Relaxed structures: Cmce Ga(001) on R-3c Ti2O3(01-12)

5 cells of Ga(001) on 3 of Ti2O3(01-12), with [310] along [20-2-1]; the film is strained by +2.8% and −4.1% in the plane and +0.6% along its normal. The learned potential PET-MAD placed the film on the substrate, for up to three pairs of terminations. DFT then relaxed up to 6 Å on each side of the interface, with the rest of the substrate held and the rest of the film rigid, and the same atoms of each slab alone.

The interface (Ga60O72Ti48), relaxed in r2SCAN+rVV10:
180
Lattice="5.09 5.4497 0 -10.1801 5.4497 0 0 0 40.32" pbc="T T F"
O -5.918 3.56 6.71
O -0.828 3.56 6.71
O -6.804 6.284 6.718
O -1.714 6.284 6.718
O 3.377 6.284 6.718
O -5.918 9.01 6.71
Ti -2.346 2.543 7.278
Ti -5.285 5.265 7.284
Ti -0.195 5.265 7.284
Ti 4.895 5.265 7.284
Ti -7.436 7.992 7.278
Ti -2.346 7.992 7.278
O 0.976 1.378 7.765
O -3.517 4.102 7.771
O 1.573 4.102 7.771
O -4.115 6.828 7.765
O 0.975 6.828 7.765
O -3.517 9.552 7.771
Ti -5.109 2.956 8.494
Ti -0.019 2.956 8.494
Ti -7.615 5.683 8.501
Ti -2.525 5.683 8.501
Ti 2.565 5.683 8.501
Ti -5.109 8.406 8.494
O -1.748 2.046 9.082
O -5.888 4.769 9.083
O -0.798 4.769 9.083
O 4.292 4.769 9.083
O -6.838 7.496 9.082
O -1.748 7.496 9.082
O -4.293 2.864 10.4
O 0.797 2.864 10.4
O -8.431 5.59 10.402
O -3.341 5.59 10.402
O 1.749 5.59 10.402
O -4.293 8.313 10.4
Ti -2.573 1.969 10.901
Ti -5.062 4.691 10.902
Ti 0.028 4.691 10.902
Ti -7.663 7.418 10.901
Ti -2.573 7.418 10.901
Ti -5.062 10.141 10.902
O -0.944 0.87 11.578
O -6.691 3.595 11.578
O -1.601 3.594 11.578
O -6.034 6.319 11.578
O -0.944 6.319 11.578
O -6.691 9.044 11.578
Ti 0 2.497 12.281
Ti -7.635 5.222 12.281
Ti -2.545 5.222 12.281
Ti 2.545 5.222 12.281
Ti -5.09 7.947 12.281
Ti 0 7.947 12.281
O -4.289 4.342 12.746
O 0.801 4.342 12.746
O -8.436 7.067 12.746
O -3.346 7.067 12.746
O 1.744 7.067 12.746
O -4.289 9.792 12.746
O -0.801 2.499 14.123
O -6.834 5.224 14.123
O -1.744 5.224 14.123
O 3.346 5.224 14.123
O -5.891 7.949 14.123
O -0.801 7.949 14.123
Ti -2.545 1.619 14.588
Ti -5.09 4.344 14.588
Ti 0 4.344 14.588
Ti -7.635 7.069 14.588
Ti -2.545 7.069 14.588
Ti -5.09 9.793 14.588
O -3.487 3.246 15.289
O 1.6 3.242 15.283
O -9.235 5.964 15.276
O -4.146 5.966 15.282
O 0.942 5.969 15.28
O -3.487 8.691 15.269
Ti -0.005 2.117 15.989
Ti 2.559 4.848 15.991
Ti -7.629 4.855 15.978
Ti -2.532 4.86 15.996
Ti -5.083 7.58 15.994
Ti -0.008 7.587 16.001
O -1.748 1.251 16.45
O -0.802 3.966 16.446
O -6.824 6.7 16.443
O -1.758 6.722 16.442
O -5.883 9.421 16.445
O -5.884 3.993 16.462
O 0.789 2.138 17.785
O -8.421 4.89 17.799
O -3.314 4.873 17.819
O 1.778 4.888 17.8
O -4.313 7.612 17.8
O 0.789 7.639 17.832
Ti 0.066 4.041 18.273
Ti -5.063 4.059 18.307
Ti -7.653 6.764 18.269
Ti -2.577 6.775 18.33
Ti 2.5 6.769 18.297
Ti -5.058 9.465 18.313
O -0.93 5.669 18.813
O 4.12 5.575 18.948
O -6.671 8.32 18.948
O -1.548 2.866 18.981
O -1.578 8.358 19.033
O -6.069 5.621 19.052
Ti -7.754 4.467 19.692
Ti -2.413 4.571 19.798
Ti 0.045 7.159 19.804
Ti -0.043 1.754 19.851
Ti -5.135 7.198 19.947
O 0.87 3.525 19.98
O -4.214 3.598 20.015
Ti 2.6 4.445 19.953
O 1.69 6.233 20
O -8.523 6.278 19.995
O -3.403 6.269 20.018
O -4.287 8.918 20.08
Ga -0.385 5.278 21.822
Ga -1.278 0.838 21.966
Ga -4.287 3.892 21.994
Ga -6.944 8.055 22.058
Ga -8.829 6.045 22.213
Ga -1.877 3.33 22.373
Ga -3.057 9.104 22.411
Ga -1.053 7.639 22.485
Ga -5.109 6.32 22.555
Ga 1.87 4.679 22.697
Ga -4.843 8.54 24.036
Ga 1.431 2.279 24.129
Ga -1.73 5.476 24.119
Ga -5.91 4.272 24.242
Ga 2.462 6.695 24.165
Ga -0.813 3.041 24.835
Ga -8.145 5.224 24.843
Ga 3.242 4.115 24.878
Ga -3.953 6.208 24.903
Ga 0.186 7.311 24.875
Ga -3.356 8.467 26.307
Ga -1.307 0.828 26.375
Ga -4.375 4.08 26.372
Ga -0.313 5.163 26.356
Ga -7.416 7.351 26.373
Ga -2.175 3.305 27.152
Ga 1.897 4.396 27.152
Ga -9.301 5.485 27.152
Ga -5.229 6.575 27.152
Ga -1.157 7.665 27.152
Ga 1.392 2.215 28.627
Ga -5.734 4.394 28.627
Ga -1.662 5.484 28.627
Ga 2.41 6.574 28.627
Ga -4.716 8.754 28.627
Ga -0.819 2.974 29.373
Ga 3.253 4.064 29.373
Ga -7.945 5.154 29.373
Ga -3.873 6.244 29.373
Ga 0.199 7.334 29.373
Ga -4.543 4.042 31.007
Ga -0.471 5.132 31.007
Ga 3.601 6.222 31.007
Ga -7.597 7.312 31.007
Ga -3.525 8.402 31.007
Ga -2.27 3.236 31.579
Ga 1.802 4.325 31.579
Ga -9.396 5.415 31.579
Ga -5.324 6.505 31.579
Ga -1.252 7.595 31.579
Ga -4.497 2.553 33.524
Ga -0.425 3.643 33.524
Ga 3.647 4.733 33.524
Ga -7.551 5.823 33.524
Ga -3.479 6.913 33.524
Ga -2.153 1.642 33.629
Ga 1.919 2.732 33.629
Ga -5.207 4.912 33.629
Ga -1.135 6.002 33.629
Ga -4.189 9.271 33.629

The strained slab of Cmce Ga(001) alone (Ga60), relaxed in r2SCAN+rVV10:
60
Lattice="5.09 5.4497 0 -10.1801 5.4497 0 0 0 25.6" pbc="T T F"
Ga -1.498 3.658 7.099
Ga 2.574 4.748 7.099
Ga -8.624 5.838 7.099
Ga -4.552 6.928 7.099
Ga -0.48 8.018 7.099
Ga -0.812 1.287 7.198
Ga -3.866 4.557 7.197
Ga 0.206 5.647 7.198
Ga -6.92 7.827 7.197
Ga -2.848 8.916 7.197
Ga 1.329 1.976 9.121
Ga -5.797 4.156 9.121
Ga -1.725 5.246 9.121
Ga 2.347 6.335 9.121
Ga -4.779 8.516 9.121
Ga -0.958 2.803 9.676
Ga 3.114 3.893 9.676
Ga -8.084 4.983 9.676
Ga -4.012 6.073 9.676
Ga 0.06 7.163 9.676
Ga -1.228 0.688 11.3
Ga -4.282 3.958 11.3
Ga -0.21 5.048 11.3
Ga -7.337 7.228 11.3
Ga -3.264 8.317 11.299
Ga -2.075 3.185 12.066
Ga 1.997 4.275 12.066
Ga -9.201 5.364 12.066
Ga -5.129 6.455 12.066
Ga -1.057 7.544 12.066
Ga 1.492 2.094 13.542
Ga -5.634 4.274 13.542
Ga -1.562 5.364 13.542
Ga 2.51 6.453 13.542
Ga -4.616 8.633 13.542
Ga -0.72 2.853 14.288
Ga 3.352 3.943 14.288
Ga -7.846 5.033 14.288
Ga -3.774 6.123 14.288
Ga 0.298 7.213 14.288
Ga -4.444 3.921 15.921
Ga -0.372 5.011 15.921
Ga 3.7 6.101 15.921
Ga -7.498 7.191 15.921
Ga -3.426 8.281 15.921
Ga -2.171 3.115 16.494
Ga 1.901 4.205 16.494
Ga -9.297 5.295 16.494
Ga -5.225 6.385 16.494
Ga -1.153 7.474 16.494
Ga -4.397 2.432 18.439
Ga -0.325 3.522 18.439
Ga 3.747 4.612 18.439
Ga -7.451 5.702 18.439
Ga -3.379 6.792 18.439
Ga -2.054 1.521 18.543
Ga 2.018 2.611 18.543
Ga -5.108 4.791 18.543
Ga -1.036 5.881 18.543
Ga -4.09 9.15 18.543
